Relaxed structures: amorphous Si83Na17 oxide

A learned potential made each cell by melting and quenching, and DFT then relaxed it at 0 K.

A cell of the glass, with its volume free (Na6O63Si30), relaxed in r2SCAN+rVV10:
99
Lattice="11.2091 0 0 0 11.2091 0 0 0 11.2091" pbc="T T T"
O 1.094 3.063 0.212
O 5.946 3.721 0.244
O 8.371 2.667 0.385
O 4.561 0.244 0.745
Si 4.423 3.603 0.843
Si 10.491 7.593 0.811
O 8.353 0.01 0.879
O 10.053 9.154 0.868
O 10.536 1.341 0.995
Si 7.616 7.203 1.112
Si 8.982 1.46 1.297
O 9.172 6.695 1.256
Si 0.632 2.176 1.539
O 3.782 4.908 1.536
O 7.56 8.75 1.595
Si 8.76 9.837 1.592
O 0.488 7.227 1.804
O 1.666 0.93 1.883
O 4.45 2.478 2.015
O 6.735 6.204 2.001
Si 4.747 0.896 2.212
O 2.832 7.154 2.499
Na 10.531 5.089 2.6
O 1.964 9.51 2.597
O 0.279 3.113 2.738
O 6.232 0.66 2.813
O 8.614 1.738 2.862
Si 3.434 5.732 2.897
Si 1.405 8.013 3.043
Si 2.166 11.058 2.975
O 9.045 10.167 3.14
O 3.739 0.171 3.223
Si 6.383 6.158 3.581
O 4.856 5.691 3.745
O 11.106 8.66 3.709
Si 7.323 1.37 3.771
O 2.472 5.001 4.027
O 6.572 7.65 4.156
O 6.673 2.736 4.34
Si 9.88 9.435 4.315
O 1.511 0.113 4.446
O 7.411 5.201 4.389
O 1.709 7.401 4.627
O 11.09 5.448 4.742
Na 11.037 3.154 4.905
Si 1.379 5.835 4.981
O 7.696 0.476 5.079
O 8.865 8.47 5.174
Si 7.482 3.808 5.269
O 10.33 10.664 5.311
Si 7.294 8.172 5.489
O 8.928 3.453 5.749
Si 0.653 10.919 5.717
Na 4.11 4.808 5.841
O 6.499 9.515 5.947
Na 9.473 5.865 6.199
Si 7.143 10.928 6.386
O 6.51 4.017 6.575
O 1.892 5.58 6.571
Na 2.799 7.922 6.578
O 1.104 9.59 6.574
O 4.632 6.813 6.686
O 7.28 7.052 6.681
O 0.791 0.893 6.844
O 6.073 0.685 7.125
O 3.4 1.203 7.138
O 0.381 3.469 7.151
O 8.39 10.548 7.38
Na 9.803 2.273 7.476
Si 5.887 6.851 7.61
Si 0.998 4.766 7.743
Si 4.812 1.288 7.947
Si 2.006 0.983 7.959
O 11.016 5.86 8.144
O 9.698 8.038 8.076
Si 6.26 3.957 8.171
Si 0.879 9.702 8.209
O 5.04 2.87 8.278
Si 9.183 9.572 8.414
O 6.004 5.499 8.558
O 5.992 8.136 8.617
O 1.062 8.171 8.69
O 10.625 10.297 8.668
O 2.009 10.719 8.696
Si 10.912 7.266 8.892
O 1.825 1.999 9.156
O 7.397 3.376 9.207
O 1.821 4.563 9.173
O 4.546 0.382 9.258
O 8.203 9.361 9.666
Si 6.769 8.62 9.928
Si 2.05 3.26 10.142
O 6.527 1.255 10.513
O 10.722 7.153 10.479
Si 5.4 0.091 10.602
O 5.897 9.776 10.617
Si 7.033 2.778 10.703
O 3.558 3.24 10.735
O 7.06 7.279 10.806
